Relaxed structures: Pm-3m SrTiO3(100) on I-4 Cu2ZnSnS4(001)

4 cells of SrTiO3(100) on 2 of Cu2ZnSnS4(001), with [001] along [110]; the film is strained by −2.2% and −2.2% in the plane and +1.6% along its normal. The learned potential PET-MAD placed the film on the substrate, for up to three pairs of terminations. DFT then relaxed up to 6 Å on each side of the interface, with the rest of the substrate held and the rest of the film rigid, and the same atoms of each slab alone.

The interface (20 Cu, 60 O, 40 S, 10 Sn, 20 Sr, 20 Ti and 10 Zn atoms), relaxed in r2SCAN+rVV10:
180
Lattice="5.3958 5.3958 0 -5.3958 5.3958 0 0 0 60.48" pbc="T T F"
Sn -2.011 4.812 7.422
Cu -0.123 2.827 8.341
S 1.45 4.235 8.54
S 3.944 6.588 8.541
S -4.053 4.078 8.642
S -1.204 6.821 8.623
Zn 2.673 2.724 9.712
Cu 0.039 0.102 9.813
Zn 2.616 7.963 9.797
Cu -0.026 5.345 9.874
S -1.45 4.073 11.228
S 4.023 4.155 11.158
S 1.371 6.588 11.247
S -3.949 6.685 11.212
Sn -0.009 8.102 12.538
Sn 0.007 2.693 12.554
Cu -2.689 5.389 12.596
Cu 2.738 5.356 12.59
S -3.968 4.091 13.988
S 1.427 4.091 13.988
S -1.427 6.701 13.988
S 3.968 6.701 13.988
Zn 0 0 15.288
Cu -2.698 2.698 15.288
Cu 2.698 2.698 15.288
Zn 0 5.396 15.288
S 1.305 1.427 16.588
S -1.305 3.968 16.588
S 1.305 6.823 16.588
S -1.305 9.364 16.588
Cu 0 2.698 17.98
Sn -2.698 5.396 17.98
Sn 2.698 5.396 17.98
Cu 0 8.094 17.98
S -1.27 1.393 19.373
S 1.27 4.003 19.373
S -1.27 6.789 19.373
S 1.27 9.399 19.373
Cu 0 0 20.672
Zn -2.698 2.698 20.672
Zn 2.698 2.698 20.672
Cu 0 5.396 20.672
S -1.393 4.125 21.972
S 4.003 4.125 21.972
S -4.003 6.666 21.972
S 1.393 6.666 21.972
Sn 0 2.698 23.365
Cu -2.698 5.396 23.365
Cu 2.698 5.396 23.365
Sn 0 8.094 23.365
S -3.968 4.091 24.757
S 1.427 4.091 24.757
S -1.427 6.701 24.757
S 3.968 6.701 24.757
Zn 0 0 26.057
Cu -2.698 2.698 26.057
Cu 2.698 2.698 26.057
Zn 0 5.396 26.057
S 1.305 1.427 27.357
S -1.305 3.968 27.357
S 1.305 6.823 27.357
S -1.305 9.364 27.357
Cu 0.021 2.723 28.727
Sn 2.698 5.399 28.746
Sn -2.723 5.367 28.763
Cu 0.027 8.123 28.761
S -1.307 1.461 30.088
S 1.346 3.939 30.126
S -1.164 6.685 30.099
S 1.208 9.452 30.202
Zn -2.563 7.926 31.425
Cu 5.274 5.471 31.493
Zn 2.675 8.062 31.481
Cu 0.11 5.283 31.563
S 1.125 1.594 32.715
S -1.367 4.032 32.748
S 3.962 4.112 32.717
S 1.129 6.961 32.749
Cu -2.66 5.671 33.354
Sn 1.659 4.575 33.659
O 2.374 3.157 35.121
O 0.244 5.274 35.079
O 2.783 5.697 35.168
Ti 1.281 1.556 35.264
Ti -1.374 4.189 35.258
Ti 4.146 4.226 35.328
Ti 1.324 7.051 35.315
O -2.901 3.039 35.383
O -5.27 5.411 35.373
O -2.538 5.772 35.35
O -0.241 8.067 35.419
O -0.203 2.71 35.453
Sr -1.403 1.508 37.216
Sr 1.3 4.217 37.238
O 3.935 4.221 37.238
O 1.297 6.839 37.233
O 1.377 1.557 37.27
Sr -4.04 4.273 37.281
O -1.35 4.298 37.267
Sr -1.395 6.918 37.3
O -0.192 0.336 39.207
Ti 1.316 1.54 39.232
O -2.58 2.723 39.199
O 0.124 3.04 39.249
Ti -1.376 4.232 39.23
O 0.124 8.435 39.208
Ti 4.006 4.231 39.255
O -2.887 5.424 39.266
O 2.507 5.422 39.258
O -0.188 5.742 39.271
Ti 1.315 6.921 39.251
O -2.57 8.124 39.268
Sr -1.383 1.533 41.218
O 1.315 1.533 41.218
Sr -4.081 4.231 41.218
O -1.383 4.231 41.218
Sr 1.315 4.231 41.218
O 4.013 4.23 41.218
Sr -1.383 6.928 41.218
O 1.315 6.928 41.218
O -0.034 0.184 43.2
Ti 1.315 1.533 43.2
O -2.732 2.882 43.2
O -0.034 2.882 43.2
O 2.664 2.881 43.2
Ti -1.383 4.231 43.2
Ti 4.013 4.23 43.2
O -2.732 5.579 43.2
O -0.034 5.579 43.2
O 2.664 5.579 43.2
Ti 1.315 6.928 43.2
O -0.034 8.277 43.2
Sr -1.383 1.533 45.183
O 1.315 1.533 45.183
Sr -4.081 4.231 45.183
O -1.383 4.231 45.183
Sr 1.315 4.231 45.183
O 4.013 4.23 45.183
Sr -1.383 6.928 45.183
O 1.315 6.928 45.183
O -0.034 0.184 47.166
Ti 1.315 1.533 47.166
O -2.732 2.882 47.166
O -0.034 2.882 47.166
O 2.664 2.881 47.166
Ti -1.383 4.231 47.166
Ti 4.013 4.23 47.166
O -2.732 5.579 47.166
O -0.034 5.579 47.166
O 2.664 5.579 47.166
Ti 1.315 6.928 47.166
O -0.034 8.277 47.166
Sr -1.38 1.535 49.097
O 1.315 1.531 49.129
Sr -4.078 4.233 49.097
O -1.383 4.229 49.129
Sr 1.318 4.233 49.097
O 4.013 4.229 49.129
Sr -1.38 6.931 49.097
O 1.315 6.926 49.129
O -0.033 0.181 51.12
O -2.731 2.879 51.12
O -0.035 2.878 51.119
O 2.665 2.879 51.12
O -2.733 5.576 51.119
O -0.033 5.577 51.12
O 2.663 5.576 51.119
O -0.035 8.274 51.119
Ti 1.318 1.535 51.16
Ti -1.379 4.233 51.16
Ti 4.016 4.233 51.16
Ti 1.318 6.931 51.16
Sr -1.379 1.536 52.917
Sr -4.077 4.234 52.917
Sr 1.319 4.234 52.917
Sr -1.379 6.932 52.917
O 1.315 1.529 53.095
O -1.383 4.227 53.095
O 4.013 4.227 53.095
O 1.315 6.925 53.095

The strained slab of Pm-3m SrTiO3(100) alone (60 O, 20 Sr and 20 Ti atoms), relaxed in r2SCAN+rVV10:
100
Lattice="5.3958 5.3958 0 -5.3958 5.3958 0 0 0 32" pbc="T T F"
O -0.013 0.17 7.109
O -2.748 2.905 7.11
O -0.05 2.868 7.109
O 2.648 2.905 7.11
O -2.711 5.602 7.109
O -0.013 5.566 7.109
O 2.685 5.602 7.109
O -0.05 8.263 7.111
Ti 1.32 1.539 7.203
Ti -1.378 4.236 7.203
Ti 4.019 4.236 7.203
Ti 1.32 6.933 7.203
Sr -1.38 1.537 8.957
Sr -4.076 4.234 8.955
Sr 1.32 4.234 8.958
Sr -1.38 6.933 8.957
O 1.317 1.538 9.071
O -1.38 4.237 9.071
O 4.016 4.238 9.072
O 1.317 6.934 9.072
O -0.215 0.375 11.053
Ti 1.317 1.528 11.068
O -2.552 2.712 11.052
O 0.147 3.072 11.052
Ti -1.376 4.229 11.068
Ti 4.018 4.228 11.068
O -2.911 5.409 11.053
O 2.485 5.409 11.053
O -0.215 5.771 11.052
Ti 1.318 6.926 11.068
O -2.552 8.108 11.052
O 0.148 8.468 11.052
Sr -1.381 1.538 13.029
O 1.316 1.538 13.029
Sr -4.079 4.236 13.029
O -1.381 4.236 13.029
Sr 1.316 4.236 13.029
O 4.014 4.236 13.029
Sr -1.381 6.934 13.029
O 1.316 6.934 13.029
O -0.033 0.189 15.011
Ti 1.316 1.538 15.011
O -2.731 2.887 15.011
O -0.033 2.887 15.011
O 2.665 2.887 15.011
Ti -1.381 4.236 15.011
Ti 4.014 4.236 15.011
O -2.731 5.585 15.011
O -0.033 5.585 15.011
O 2.665 5.585 15.011
Ti 1.316 6.934 15.011
O -0.033 8.283 15.011
Sr -1.381 1.538 16.994
O 1.316 1.538 16.994
Sr -4.079 4.236 16.994
O -1.381 4.236 16.994
Sr 1.316 4.236 16.994
O 4.014 4.236 16.994
Sr -1.381 6.934 16.994
O 1.316 6.934 16.994
O -0.033 0.189 18.977
Ti 1.316 1.538 18.977
O -2.731 2.887 18.977
O -0.033 2.887 18.977
O 2.665 2.887 18.977
Ti -1.381 4.236 18.977
Ti 4.014 4.236 18.977
O -2.731 5.585 18.977
O -0.033 5.585 18.977
O 2.665 5.585 18.977
Ti 1.316 6.934 18.977
O -0.033 8.283 18.977
Sr -1.379 1.541 20.908
O 1.316 1.536 20.94
Sr -4.077 4.239 20.908
O -1.381 4.234 20.94
Sr 1.319 4.239 20.908
O 4.014 4.234 20.94
Sr -1.379 6.937 20.908
O 1.316 6.932 20.94
O -0.031 0.187 22.931
O -2.729 2.885 22.931
O -0.034 2.884 22.93
O 2.667 2.885 22.931
O -2.732 5.582 22.93
O -0.031 5.582 22.931
O 2.664 5.582 22.93
O -0.034 8.28 22.93
Ti 1.32 1.54 22.971
Ti -1.378 4.238 22.971
Ti 4.018 4.238 22.971
Ti 1.32 6.936 22.971
Sr -1.377 1.542 24.728
Sr -4.075 4.24 24.728
Sr 1.321 4.24 24.728
Sr -1.377 6.938 24.728
O 1.316 1.535 24.906
O -1.382 4.233 24.906
O 4.014 4.233 24.906
O 1.316 6.931 24.906

The interface (20 Cu, 60 O, 40 S, 10 Sn, 20 Sr, 20 Ti and 10 Zn atoms), relaxed in r2SCAN+rVV10:
180
Lattice="5.3958 5.3958 0 -5.3958 5.3958 0 0 0 60.48" pbc="T T F"
Sn -2.011 4.812 7.22
Cu -0.123 2.827 8.139
S 1.45 4.235 8.338
S 3.944 6.588 8.339
S -4.053 4.078 8.439
S -1.204 6.821 8.421
Zn 2.673 2.724 9.51
Cu 0.039 0.102 9.61
Zn 2.616 7.963 9.594
Cu -0.026 5.345 9.672
S -1.45 4.073 11.025
S 4.023 4.155 10.955
S 1.371 6.588 11.045
S -3.949 6.685 11.01
Sn -0.009 8.102 12.335
Sn 0.007 2.693 12.352
Cu -2.689 5.389 12.394
Cu 2.738 5.356 12.387
S -3.968 4.091 13.786
S 1.427 4.091 13.786
S -1.427 6.701 13.786
S 3.968 6.701 13.786
Zn 0 0 15.086
Cu -2.698 2.698 15.086
Cu 2.698 2.698 15.086
Zn 0 5.396 15.086
S 1.305 1.427 16.385
S -1.305 3.968 16.385
S 1.305 6.823 16.385
S -1.305 9.364 16.385
Cu 0 2.698 17.778
Sn -2.698 5.396 17.778
Sn 2.698 5.396 17.778
Cu 0 8.094 17.778
S -1.27 1.393 19.17
S 1.27 4.003 19.17
S -1.27 6.789 19.17
S 1.27 9.399 19.17
Cu 0 0 20.47
Zn -2.698 2.698 20.47
Zn 2.698 2.698 20.47
Cu 0 5.396 20.47
S -1.393 4.125 21.77
S 4.003 4.125 21.77
S -4.003 6.666 21.77
S 1.393 6.666 21.77
Sn 0 2.698 23.162
Cu -2.698 5.396 23.162
Cu 2.698 5.396 23.162
Sn 0 8.094 23.162
S -3.968 4.091 24.555
S 1.427 4.091 24.555
S -1.427 6.701 24.555
S 3.968 6.701 24.555
Zn 0 0 25.855
Cu -2.698 2.698 25.855
Cu 2.698 2.698 25.855
Zn 0 5.396 25.855
S 1.305 1.427 27.154
S -1.305 3.968 27.154
S 1.305 6.823 27.154
S -1.305 9.364 27.154
Cu -0.043 2.66 28.521
Cu 0.111 8.21 28.542
Sn -2.77 5.32 28.558
Sn 2.736 5.441 28.553
S -1.153 6.703 29.744
S 1.348 3.907 29.828
S -1.306 1.469 29.993
S 1.215 9.451 30.115
Cu 0.048 5.313 31.081
Zn -2.453 7.964 31.061
Cu -0.105 0.104 31.422
Zn 2.656 8.037 31.449
S 1.395 1.558 32.547
S 3.836 4.081 32.561
S -1.361 4.207 32.612
S 1.113 6.741 32.614
Sn 1.308 4.158 33.057
Cu -2.043 6.208 33.455
O 1.185 4.071 35.072
O -1.604 6.644 35.398
Sr 1.084 1.25 35.537
Sr -1.588 3.906 35.549
Sr 3.89 3.997 35.523
Sr 1.134 6.724 35.544
O 3.824 6.668 35.53
O 1.14 9.399 35.529
O 2.589 2.789 37.339
O -0.071 2.531 37.377
O -0.345 5.182 37.355
O 2.316 5.457 37.429
Ti -1.583 6.672 37.356
Ti 3.82 6.672 37.382
O -0.112 7.894 37.435
Ti 1.128 9.38 37.38
O 5.038 5.201 37.499
O -3.058 5.481 37.477
O 2.603 8.161 37.498
Ti 1.132 3.989 37.557
O 1.122 3.974 39.4
O -1.571 6.688 39.408
Sr 1.136 6.74 39.449
Sr 1.106 1.234 39.453
Sr -1.622 3.991 39.452
Sr 3.872 3.975 39.45
O 3.832 6.69 39.453
O 1.119 9.374 39.465
O -0.225 2.635 41.408
O 2.473 2.635 41.408
Ti 1.124 3.984 41.408
O -2.923 5.333 41.408
O -0.225 5.333 41.408
O 2.473 5.333 41.408
O 5.171 5.333 41.408
Ti -1.574 6.682 41.408
Ti 3.822 6.682 41.408
O -0.225 8.031 41.408
O 2.473 8.031 41.408
Ti 1.124 9.38 41.408
Sr 1.124 1.286 43.391
Sr -1.574 3.984 43.391
O 1.124 3.984 43.391
Sr 3.822 3.984 43.391
O -1.574 6.682 43.391
Sr 1.124 6.682 43.391
O 3.822 6.682 43.391
O 1.124 9.38 43.391
O -0.225 2.635 45.373
O 2.473 2.635 45.373
Ti 1.124 3.984 45.373
O -2.923 5.333 45.373
O -0.225 5.333 45.373
O 2.473 5.333 45.373
O 5.171 5.333 45.373
Ti -1.574 6.682 45.373
Ti 3.822 6.682 45.373
O -0.225 8.031 45.373
O 2.473 8.031 45.373
Ti 1.124 9.38 45.373
Sr 1.124 1.286 47.356
Sr -1.574 3.984 47.356
O 1.124 3.984 47.356
Sr 3.822 3.984 47.356
O -1.574 6.682 47.356
Sr 1.124 6.682 47.356
O 3.822 6.682 47.356
O 1.124 9.38 47.356
O -0.22 2.634 49.327
O 2.477 2.637 49.325
Ti 1.119 3.982 49.305
O -2.918 5.332 49.327
O -0.221 5.335 49.325
O 2.478 5.332 49.327
O 5.175 5.335 49.325
Ti -1.579 6.68 49.305
Ti 3.817 6.68 49.305
O -0.22 8.03 49.327
O 2.477 8.033 49.325
Ti 1.119 9.378 49.305
O 1.127 3.984 51.299
O -1.571 6.682 51.299
O 3.825 6.682 51.299
O 1.127 9.38 51.299
Sr 1.122 1.287 51.389
Sr -1.576 3.985 51.389
Sr 3.82 3.985 51.389
Sr 1.122 6.683 51.389
Ti 1.118 3.981 53.161
Ti -1.58 6.679 53.161
Ti 3.816 6.679 53.161
Ti 1.118 9.377 53.161
O -0.215 2.637 53.273
O 2.483 2.639 53.267
O -2.913 5.335 53.273
O -0.215 5.337 53.267
O 2.483 5.335 53.273
O 5.181 5.337 53.267
O -0.215 8.033 53.273
O 2.483 8.035 53.267

The strained slab of Pm-3m SrTiO3(100) alone (60 O, 20 Sr and 20 Ti atoms), relaxed in r2SCAN+rVV10:
100
Lattice="5.3958 5.3958 0 -5.3958 5.3958 0 0 0 32" pbc="T T F"
O 1.126 3.986 7.093
O -1.574 6.683 7.093
O 3.822 6.684 7.093
O 1.126 9.382 7.093
Sr 1.124 1.29 7.231
Sr -1.573 3.988 7.232
Sr 3.822 3.988 7.231
Sr 1.126 6.684 7.232
Ti 1.125 3.987 9.037
Ti -1.573 6.685 9.035
Ti 3.823 6.685 9.036
Ti 1.125 9.383 9.035
O -0.044 0.12 9.073
O 2.293 2.457 9.074
O -0.405 2.818 9.073
O -2.741 5.154 9.075
O 2.654 5.154 9.075
O -0.044 5.515 9.073
O 2.293 7.853 9.074
O -0.405 8.213 9.073
Sr 1.125 1.288 11.104
Sr -1.573 3.987 11.104
O 1.124 3.986 11.057
Sr 3.823 3.986 11.104
O -1.573 6.684 11.058
Sr 1.124 6.685 11.104
O 3.823 6.684 11.058
O 1.124 9.382 11.058
O -0.225 2.638 13.035
O 2.473 2.637 13.035
Ti 1.124 3.986 13.035
O -2.923 5.335 13.035
O -0.225 5.335 13.035
O 2.473 5.335 13.035
O 5.171 5.335 13.035
Ti -1.574 6.684 13.035
Ti 3.822 6.684 13.035
O -0.225 8.033 13.035
O 2.473 8.033 13.035
Ti 1.124 9.382 13.035
Sr 1.124 1.288 15.017
Sr -1.574 3.986 15.017
O 1.124 3.986 15.017
Sr 3.822 3.986 15.017
O -1.574 6.684 15.017
Sr 1.124 6.684 15.017
O 3.822 6.684 15.017
O 1.124 9.382 15.017
O -0.225 2.638 17
O 2.473 2.637 17
Ti 1.124 3.986 17
O -2.923 5.335 17
O -0.225 5.335 17
O 2.473 5.335 17
O 5.171 5.335 17
Ti -1.574 6.684 17
Ti 3.822 6.684 17
O -0.225 8.033 17
O 2.473 8.033 17
Ti 1.124 9.382 17
Sr 1.124 1.288 18.983
Sr -1.574 3.986 18.983
O 1.124 3.986 18.983
Sr 3.822 3.986 18.983
O -1.574 6.684 18.983
Sr 1.124 6.684 18.983
O 3.822 6.684 18.983
O 1.124 9.382 18.983
Ti 1.119 3.984 20.932
Ti -1.578 6.682 20.932
Ti 3.817 6.682 20.932
Ti 1.119 9.38 20.932
O -0.22 2.636 20.954
O 2.477 2.639 20.951
O -2.918 5.334 20.954
O -0.221 5.337 20.951
O 2.478 5.334 20.954
O 5.175 5.337 20.951
O -0.22 8.032 20.954
O 2.477 8.035 20.951
O 1.127 3.986 22.925
O -1.57 6.684 22.925
O 3.825 6.684 22.925
O 1.127 9.382 22.925
Sr 1.122 1.289 23.015
Sr -1.576 3.987 23.015
Sr 3.82 3.987 23.015
Sr 1.122 6.685 23.015
Ti 1.118 3.983 24.788
Ti -1.58 6.681 24.788
Ti 3.816 6.681 24.788
Ti 1.118 9.379 24.788
O -0.214 2.639 24.9
O 2.483 2.641 24.894
O -2.912 5.337 24.9
O -0.215 5.339 24.894
O 2.483 5.337 24.9
O 5.181 5.339 24.894
O -0.214 8.035 24.9
O 2.483 8.037 24.894

The interface (20 Cu, 60 O, 40 S, 10 Sn, 20 Sr, 20 Ti and 10 Zn atoms), relaxed in r2SCAN+rVV10:
180
Lattice="5.3958 5.3958 0 -5.3958 5.3958 0 0 0 60.48" pbc="T T F"
Cu 2.668 2.717 7.531
Zn 0.033 10.752 7.703
S -1.291 3.991 8.091
S 1.276 6.786 8.086
S 1.306 1.464 8.486
S -1.312 9.31 8.482
Cu -0.228 2.874 9.703
Sn -2.445 5.202 9.678
Sn 2.458 5.595 9.669
Cu 0.237 7.917 9.7
S -1.304 1.371 11.075
S 1.247 4.002 11.072
S -1.238 6.794 11.078
S 1.303 9.428 11.07
Zn -2.701 2.701 12.381
Zn 2.698 2.699 12.352
Cu 0.001 5.392 12.395
Cu 5.391 5.397 12.364
S -1.393 4.125 13.671
S 4.003 4.125 13.671
S -4.003 6.666 13.671
S 1.393 6.666 13.671
Sn 0 2.698 15.064
Cu -2.698 5.396 15.064
Cu 2.698 5.396 15.064
Sn 0 8.094 15.064
S -3.968 4.091 16.456
S 1.427 4.091 16.456
S -1.427 6.701 16.456
S 3.968 6.701 16.456
Zn 0 0 17.756
Cu -2.698 2.698 17.756
Cu 2.698 2.698 17.756
Zn 0 5.396 17.756
S 1.305 1.427 19.056
S -1.305 3.968 19.056
S 1.305 6.823 19.056
S -1.305 9.364 19.056
Cu 0 2.698 20.448
Sn -2.698 5.396 20.448
Sn 2.698 5.396 20.448
Cu 0 8.094 20.448
S -1.27 1.393 21.84
S 1.27 4.003 21.84
S -1.27 6.789 21.84
S 1.27 9.399 21.84
Cu 0 0 23.14
Zn -2.698 2.698 23.14
Zn 2.698 2.698 23.14
Cu 0 5.396 23.14
S -1.393 4.125 24.44
S 4.003 4.125 24.44
S -4.003 6.666 24.44
S 1.393 6.666 24.44
Sn 0 2.698 25.833
Cu -2.698 5.396 25.833
Cu 2.698 5.396 25.833
Sn 0 8.094 25.833
S -3.968 4.091 27.225
S 1.427 4.091 27.225
S -1.427 6.701 27.225
S 3.968 6.701 27.225
Cu -2.693 2.701 28.52
Cu 2.709 2.71 28.53
Zn -0.004 5.386 28.534
Zn -0.009 10.78 28.521
S 1.245 1.485 29.795
S -1.369 4.021 29.835
S 1.352 6.785 29.813
S -1.266 9.339 29.843
Cu -0.095 2.76 31.234
Sn -2.774 5.487 31.218
Cu 0.082 8.057 31.211
Sn 2.749 5.393 31.253
S -1.149 1.286 32.619
S 1.414 3.835 32.555
S -1.379 6.937 32.579
S 1.447 9.269 32.574
Cu 0.059 5.421 33.198
Zn -1.867 3.409 33.738
O -0.326 2.777 34.993
O -2.549 5.004 35.024
Ti 1.235 3.825 35.19
O 2.743 5.078 35.238
O 0.07 5.397 35.2
Ti 3.918 6.45 35.225
Ti -1.524 6.562 35.185
O 2.482 7.793 35.198
O -0.236 8.068 35.237
Ti 1.129 9.263 35.23
O -5.317 5.396 35.295
O -2.969 7.759 35.342
Sr -1.472 3.854 37.107
O 1.172 3.856 37.143
O -1.468 6.506 37.149
Sr 1.227 6.564 37.084
O 3.975 6.605 37.145
Sr -1.499 9.218 37.142
O 1.286 9.293 37.145
Sr -4.166 6.556 37.196
O -0.244 2.644 39.15
Ti 1.222 3.865 39.133
O 2.714 5.084 39.105
Ti -1.46 6.548 39.129
Ti 3.927 6.558 39.141
O -2.933 7.79 39.127
O 2.452 7.777 39.136
O -0.241 8.041 39.108
Ti 1.234 9.252 39.144
O 0.012 10.733 39.147
O -2.682 5.082 39.15
O 0.025 5.35 39.154
Sr -1.463 3.862 41.108
O 1.235 3.862 41.108
Sr -4.161 6.56 41.108
O -1.463 6.56 41.108
Sr 1.235 6.56 41.108
O 3.933 6.56 41.108
Sr -1.463 9.258 41.108
O 1.235 9.258 41.108
O -0.114 2.513 43.09
Ti 1.235 3.862 43.09
O -2.812 5.211 43.09
O -0.114 5.211 43.09
O 2.584 5.211 43.09
Ti -1.463 6.56 43.09
Ti 3.933 6.56 43.09
O -2.812 7.909 43.09
O -0.114 7.909 43.09
O 2.584 7.909 43.09
Ti 1.235 9.258 43.09
O -0.114 10.607 43.09
Sr -1.463 3.862 45.073
O 1.235 3.862 45.073
Sr -4.161 6.56 45.073
O -1.463 6.56 45.073
Sr 1.235 6.56 45.073
O 3.933 6.56 45.073
Sr -1.463 9.258 45.073
O 1.235 9.258 45.073
O -0.114 2.513 47.056
Ti 1.235 3.862 47.056
O -2.812 5.211 47.056
O -0.114 5.211 47.056
O 2.584 5.211 47.056
Ti -1.463 6.56 47.056
Ti 3.933 6.56 47.056
O -2.812 7.909 47.056
O -0.114 7.909 47.056
O 2.584 7.909 47.056
Ti 1.235 9.258 47.056
O -0.114 10.607 47.056
Sr -1.46 3.865 48.986
O 1.235 3.86 49.019
Sr -4.158 6.563 48.986
O -1.463 6.558 49.019
Sr 1.238 6.563 48.986
O 3.933 6.558 49.019
Sr -1.46 9.261 48.986
O 1.235 9.256 49.019
O -0.113 2.511 51.01
O -2.811 5.209 51.01
O -0.115 5.208 51.009
O 2.585 5.209 51.01
O -2.813 7.906 51.009
O -0.113 7.907 51.01
O 2.583 7.906 51.009
O -0.115 10.604 51.009
Ti 1.239 3.865 51.05
Ti -1.459 6.562 51.05
Ti 3.937 6.562 51.05
Ti 1.239 9.26 51.05
Sr -1.459 3.866 52.807
Sr -4.157 6.564 52.807
Sr 1.239 6.564 52.807
Sr -1.459 9.262 52.807
O 1.235 3.859 52.985
O -1.463 6.557 52.985
O 3.933 6.557 52.985
O 1.235 9.255 52.985
